Relaxed structures from a DFT study of Y on Ir's site in Ir (Fm-3m)

They can include metastable forms and reference structures, such as a clean host or a free molecule. Learned potentials proposed many of the starting structures, and made any amorphous part.

A periodic cell (Ir107Y), relaxed in PBEsol:
108
Lattice="0 0 11.4899 11.4899 0 0 0 11.4899 0" pbc="T T T"
Ir 1.913 0.003 1.911
Ir 5.704 0.003 1.95
Ir 9.611 0.003 1.95
Ir 0.002 1.923 1.915
Ir 3.823 1.922 1.915
Ir 7.658 1.957 1.95
Ir 1.913 3.836 1.917
Ir 5.739 3.838 1.916
Ir 9.577 3.838 1.916
Ir 0 5.748 1.917
Ir 3.825 5.748 1.917
Ir 7.658 5.748 1.911
Ir 1.913 7.661 1.917
Ir 5.739 7.659 1.915
Ir 9.577 7.659 1.915
Ir 7.658 9.54 1.95
Ir 0.002 9.574 1.916
Ir 3.823 9.574 1.915
Ir 7.658 0.003 3.815
Ir 1.913 1.924 3.829
Ir 5.738 1.923 3.831
Ir 9.577 1.923 3.831
Ir 3.828 3.833 3.826
Ir 11.488 3.833 3.826
Ir 1.913 5.748 3.828
Ir 5.737 5.748 3.829
Ir 9.579 5.748 3.829
Ir 3.828 7.663 3.826
Ir 11.488 7.663 3.826
Ir 1.913 9.572 3.829
Ir 5.738 9.574 3.831
Ir 9.577 9.574 3.831
Ir 0.022 0.003 3.85
Ir 3.804 0.003 3.85
Ir 7.658 3.857 3.85
Ir 7.658 7.639 3.85
Ir 1.913 0.003 5.741
Ir 5.743 0.003 5.741
Ir 9.573 0.003 5.741
Ir 0 1.924 5.741
Ir 3.825 1.924 5.741
Ir 7.658 1.918 5.741
Ir 1.913 3.835 5.741
Ir 5.737 3.836 5.741
Ir 9.579 3.836 5.741
Ir -0.001 5.748 5.741
Ir 3.826 5.748 5.741
Ir 7.658 5.748 5.741
Ir 1.913 7.662 5.741
Ir 5.737 7.661 5.741
Ir 9.579 7.661 5.741
Ir 0 9.572 5.741
Ir 3.825 9.572 5.741
Ir 7.658 9.578 5.741
Ir 0.022 0.003 7.632
Ir 3.804 0.003 7.632
Ir 7.658 3.857 7.632
Ir 7.658 7.639 7.632
Ir 7.658 0.003 7.668
Ir 1.913 1.924 7.654
Ir 5.739 1.923 7.652
Ir 9.577 1.922 7.652
Ir 3.828 3.833 7.656
Ir 11.488 3.833 7.656
Ir 1.913 5.748 7.655
Ir 5.737 5.748 7.654
Ir 9.579 5.748 7.654
Ir 3.828 7.663 7.656
Ir 11.488 7.663 7.656
Ir 1.913 9.572 7.654
Ir 5.739 9.574 7.652
Ir 9.577 9.574 7.652
Ir 5.704 0.003 9.533
Ir 9.611 0.003 9.533
Ir 7.658 1.957 9.533
Ir 7.658 9.539 9.533
Ir 1.913 0.003 9.571
Ir 0.002 1.923 9.567
Ir 3.823 1.923 9.567
Ir 1.913 3.836 9.565
Ir 5.738 3.838 9.567
Ir 9.577 3.838 9.567
Ir 0 5.748 9.565
Ir 3.825 5.748 9.565
Ir 7.658 5.748 9.571
Ir 1.913 7.661 9.565
Ir 5.738 7.659 9.567
Ir 9.577 7.659 9.567
Ir 0.002 9.574 9.567
Ir 3.823 9.574 9.567
Ir 3.839 0.003 11.486
Y 7.658 0.003 11.486
Ir 11.476 0.003 11.486
Ir 1.913 1.918 11.486
Ir 5.704 1.957 11.486
Ir 9.611 1.957 11.486
Ir 7.658 3.822 11.486
Ir 0.022 3.857 11.486
Ir 3.804 3.857 11.486
Ir 1.913 5.748 11.486
Ir 5.743 5.748 11.486
Ir 9.573 5.748 11.486
Ir 0.022 7.639 11.486
Ir 3.804 7.639 11.486
Ir 7.658 7.675 11.486
Ir 5.704 9.54 11.486
Ir 9.611 9.54 11.486
Ir 1.913 9.578 11.486
